Relaxed structures from a DFT study of these cases:
- the reaction Cu* + 2 Cl* → Cu vacancy + CuCl2(g) at a top Cu atom (originally bonded to 4 Cl) on CuCl2(001)
- the reaction Cu(NH3)* + 2 Cl* → Cu vacancy + CuCl2(NH3)(g) at a top Cu atom (originally bonded to 4 Cl) on CuCl2(001)
- the reaction Cu* + NH3(g) → Cu(NH3)* at a top Cu atom (originally bonded to 4 Cl) on CuCl2(001)
- the reaction Cu* + 2 Cl* + NH3(g) → Cu vacancy + CuCl2(NH3)(g) at a top Cu atom (originally bonded to 4 Cl) on CuCl2(001)
- the etch reaction CuCl2(s) + NH3(g) → CuCl2(NH3)(g) of bulk CuCl2 (C2/m)
- a top Cu atom (originally bonded to 4 Cl) carrying 1 NH3 on CuCl2(001)

They can include metastable forms and reference structures, such as a clean host or a free molecule. Learned potentials proposed many of the starting structures, and made any amorphous part.

A slab (Cl60Cu30H3N, net moment 30 μB), relaxed in r2SCAN+rVV10 with the first 30 atoms held:
94
Lattice="13.0369 0 0 -2.5868 12.7777 0 0 0 27.5" pbc="T T F"
Cl 9.778 0.508 6
Cl 6.129 1.36 6
Cl 2.48 2.212 6.001
Cl 11.868 3.064 6
Cl 8.219 3.916 6
Cl 4.57 4.767 6.001
Cl 0.921 5.619 6
Cl 10.309 6.471 6
Cl 6.66 7.323 6.001
Cl 3.011 8.175 6
Cl -0.638 9.027 6
Cl 8.75 9.879 6
Cl 5.101 10.73 6
Cl 1.452 11.582 6
Cl -2.197 12.434 6.001
Cu 4.473 0.582 7.36
Cu 0.824 1.434 7.36
Cu 10.212 2.286 7.36
Cu 6.563 3.138 7.36
Cu 2.914 3.989 7.36
Cu -0.735 4.841 7.36
Cu 8.653 5.693 7.36
Cu 5.004 6.545 7.36
Cu 1.355 7.397 7.36
Cu 10.743 8.249 7.36
Cu 7.094 9.1 7.36
Cu 3.445 9.952 7.36
Cu -0.204 10.804 7.36
Cu 9.184 11.656 7.36
Cu 5.535 12.508 7.36
Cl 12.202 0.661 8.715
Cl 8.55 1.512 8.715
Cl 4.904 2.361 8.719
Cl 1.263 3.211 8.723
Cl 10.646 4.064 8.719
Cl 6.991 4.917 8.72
Cl 3.357 5.762 8.73
Cl -0.295 6.614 8.722
Cl 9.092 7.465 8.713
Cl 5.444 8.315 8.725
Cl 1.788 9.171 8.719
Cl -1.861 10.028 8.714
Cl 7.521 10.884 8.71
Cl 3.874 11.732 8.715
Cl 0.228 12.583 8.717
Cl 4.813 0.32 11.748
Cl 1.222 1.153 11.735
Cl 10.557 1.978 11.704
Cl 8.952 5.401 11.719
Cl 11.229 7.893 11.701
Cl 7.715 8.697 11.662
Cl 3.73 9.646 11.741
Cl 0.185 10.513 11.712
Cl 9.606 11.337 11.666
Cl 5.887 12.172 11.694
Cl 6.874 2.859 11.755
Cl -0.361 4.513 11.755
Cl 1.763 7.03 11.832
Cl 3.327 3.79 11.933
Cl 5.369 6.492 12.496
Cu 9.301 7.326 12.867
Cu 12.569 0.309 13.037
Cu -1.478 9.719 13.036
Cu 7.886 10.503 12.955
Cu 8.948 1.136 13.082
Cu 5.263 2.048 13.147
Cu 11.021 3.718 13.096
Cu 7.398 4.55 13.15
Cu -0.02 6.345 13.077
Cu 2.102 8.888 13.103
Cu 4.292 11.337 13.117
Cu 0.598 12.277 13.1
Cu 1.599 2.882 13.15
Cu 3.547 5.515 13.426
Cl 6.2 9.803 14.324
Cl 7.287 0.374 14.439
Cl -0.092 2.05 14.446
Cl 9.356 2.934 14.444
Cl 9.888 8.924 14.377
Cl -1.078 11.486 14.429
Cl 8.294 12.293 14.35
Cl 3.622 1.248 14.507
Cl 11.422 5.494 14.456
Cl 0.406 8.124 14.452
Cl 2.569 10.649 14.475
Cl 5.819 3.738 14.599
Cl 1.915 4.548 14.641
Cl 7.966 6.277 14.584
Cu 5.875 7.373 14.561
Cl 3.644 7.177 15.014
N 6.197 7.74 16.508
H 7.122 8.135 16.641
H 5.513 8.416 16.831
H 6.114 6.899 17.07

A slab (Cl60Cu30H3N), relaxed in r2SCAN+rVV10 with the first 30 atoms held:
94
Lattice="13.0369 0 0 -2.5868 12.7777 0 0 0 27.5" pbc="T T F"
Cl 9.778 0.508 6
Cl 6.129 1.36 6
Cl 2.48 2.212 6.001
Cl 11.868 3.064 6
Cl 8.219 3.916 6
Cl 4.57 4.767 6.001
Cl 0.921 5.619 6
Cl 10.309 6.471 6
Cl 6.66 7.323 6.001
Cl 3.011 8.175 6
Cl -0.638 9.027 6
Cl 8.75 9.879 6
Cl 5.101 10.73 6
Cl 1.452 11.582 6
Cl -2.197 12.434 6.001
Cu 4.473 0.582 7.36
Cu 0.824 1.434 7.36
Cu 10.212 2.286 7.36
Cu 6.563 3.138 7.36
Cu 2.914 3.989 7.36
Cu -0.735 4.841 7.36
Cu 8.653 5.693 7.36
Cu 5.004 6.545 7.36
Cu 1.355 7.397 7.36
Cu 10.743 8.249 7.36
Cu 7.094 9.1 7.36
Cu 3.445 9.952 7.36
Cu -0.204 10.804 7.36
Cu 9.184 11.656 7.36
Cu 5.535 12.508 7.36
Cl 12.205 0.656 8.718
Cl 8.56 1.504 8.719
Cl 4.907 2.359 8.718
Cl 1.253 3.206 8.717
Cl 10.641 4.061 8.719
Cl 7.004 4.908 8.716
Cl 3.351 5.77 8.713
Cl -0.297 6.621 8.719
Cl 9.087 7.475 8.721
Cl 5.45 8.317 8.728
Cl 1.784 9.177 8.711
Cl -1.862 10.023 8.717
Cl 7.535 10.871 8.727
Cl 3.884 11.727 8.718
Cl 0.236 12.584 8.719
Cl 4.893 0.138 11.734
Cl 1.265 1.02 11.732
Cl 10.615 1.888 11.715
Cl 7.024 2.634 11.724
Cl 3.348 3.543 11.737
Cl -0.342 4.439 11.713
Cl 8.976 5.394 11.745
Cl 5.502 5.94 11.716
Cl 1.784 6.965 11.713
Cl 3.774 9.601 11.667
Cl 9.686 11.235 11.7
Cl 5.989 12.067 11.723
Cl 11.107 7.864 11.768
Cl 0.176 10.401 11.761
Cu 7.812 10.803 12.846
Cu 7.161 4.67 12.899
Cl 7.002 8.789 12.885
Cu 4.135 11.414 12.936
Cu 8.902 1.175 13.029
Cu 5.283 1.985 13.035
Cu 12.644 0.231 13.082
Cu 1.692 2.813 13.083
Cu 11.079 3.642 13.097
Cu 3.813 5.397 13.068
Cu 0.161 6.174 13.101
Cu 0.598 12.181 13.082
Cu 9.557 7.035 13.198
Cu 2.372 8.635 13.164
Cu -1.415 9.593 13.163
Cl 7.335 0.274 14.422
Cl 3.681 1.16 14.442
Cl 0.021 2.024 14.428
Cl 9.404 2.887 14.433
Cl 5.752 3.72 14.413
Cl 2.107 4.594 14.412
Cl 11.512 5.419 14.448
Cl 4.149 7.166 14.439
Cl 0.6 7.955 14.448
Cl 8.341 12.28 14.444
Cl 2.701 10.504 14.474
Cl -1.005 11.399 14.493
Cl 7.94 6.197 14.613
Cl 10.066 8.753 14.595
Cu 6.64 8.02 15.045
H 4.959 9.867 15.198
H 6.475 10.535 15.327
N 5.892 9.742 15.592
H 5.812 9.715 16.605
Cl 6.618 7.425 17.148

A slab (Cl60Cu30H3N, net moment 30 μB), relaxed in r2SCAN+rVV10 with the first 30 atoms held:
94
Lattice="13.0369 0 0 -2.5868 12.7777 0 0 0 27.5" pbc="T T F"
Cl 9.778 0.508 6
Cl 6.129 1.36 6
Cl 2.48 2.212 6.001
Cl 11.868 3.064 6
Cl 8.219 3.916 6
Cl 4.57 4.767 6.001
Cl 0.921 5.619 6
Cl 10.309 6.471 6
Cl 6.66 7.323 6.001
Cl 3.011 8.175 6
Cl -0.638 9.027 6
Cl 8.75 9.879 6
Cl 5.101 10.73 6
Cl 1.452 11.582 6
Cl -2.197 12.434 6.001
Cu 4.473 0.582 7.36
Cu 0.824 1.434 7.36
Cu 10.212 2.286 7.36
Cu 6.563 3.138 7.36
Cu 2.914 3.989 7.36
Cu -0.735 4.841 7.36
Cu 8.653 5.693 7.36
Cu 5.004 6.545 7.36
Cu 1.355 7.397 7.36
Cu 10.743 8.249 7.36
Cu 7.094 9.1 7.36
Cu 3.445 9.952 7.36
Cu -0.204 10.804 7.36
Cu 9.184 11.656 7.36
Cu 5.535 12.508 7.36
Cl 12.204 0.652 8.722
Cl 8.561 1.504 8.721
Cl 4.904 2.362 8.714
Cl 1.25 3.214 8.714
Cl 10.642 4.065 8.717
Cl 7.002 4.912 8.712
Cl 3.338 5.774 8.709
Cl -0.309 6.625 8.714
Cl 9.082 7.477 8.718
Cl 5.445 8.32 8.725
Cl 1.784 9.181 8.714
Cl -1.864 10.031 8.718
Cl 7.533 10.872 8.729
Cl 3.88 11.732 8.717
Cl 0.226 12.586 8.716
Cl 4.843 0.255 11.711
Cl 1.19 1.094 11.733
Cl 7.019 2.725 11.699
Cl 3.321 3.635 11.663
Cl -0.358 4.562 11.706
Cl 9.008 5.453 11.718
Cl 5.532 6.013 11.66
Cl 1.762 7.114 11.693
Cl 3.81 9.732 11.741
Cl 0.13 10.519 11.747
Cl 10.619 1.98 11.751
Cl 11.086 7.994 11.751
Cl 5.983 12.177 11.833
Cl 9.471 11.287 11.932
Cl 7.225 8.749 12.493
Cu 7.188 4.732 12.864
Cu 5.294 2.044 13.033
Cu 1.678 2.919 13.033
Cu 3.797 5.486 12.953
Cu 12.604 0.385 13.146
Cu 8.889 1.286 13.074
Cu 11.063 3.76 13.095
Cu 0.15 6.307 13.082
Cu 9.531 7.148 13.147
Cu 2.262 8.846 13.117
Cu -1.476 9.733 13.145
Cu 4.229 11.475 13.105
Cu 0.609 12.278 13.096
Cu 7.821 10.729 13.423
Cl 2.123 4.732 14.347
Cl 4.148 7.277 14.322
Cl 7.229 0.514 14.449
Cl 3.64 1.3 14.424
Cl 0.045 2.207 14.443
Cl 5.738 3.839 14.375
Cl 11.506 5.547 14.441
Cl 0.565 8.084 14.44
Cl 9.402 3.018 14.456
Cl 2.596 10.672 14.475
Cl -1.017 11.503 14.503
Cl 7.953 6.25 14.585
Cu 6.463 8.081 14.559
Cl 10.014 8.855 14.598
Cl 8.447 12.52 14.636
Cl 6.211 10.307 15.013
N 6.167 7.692 16.507
H 5.938 6.712 16.634
H 5.386 8.248 16.84
H 6.986 7.915 17.064
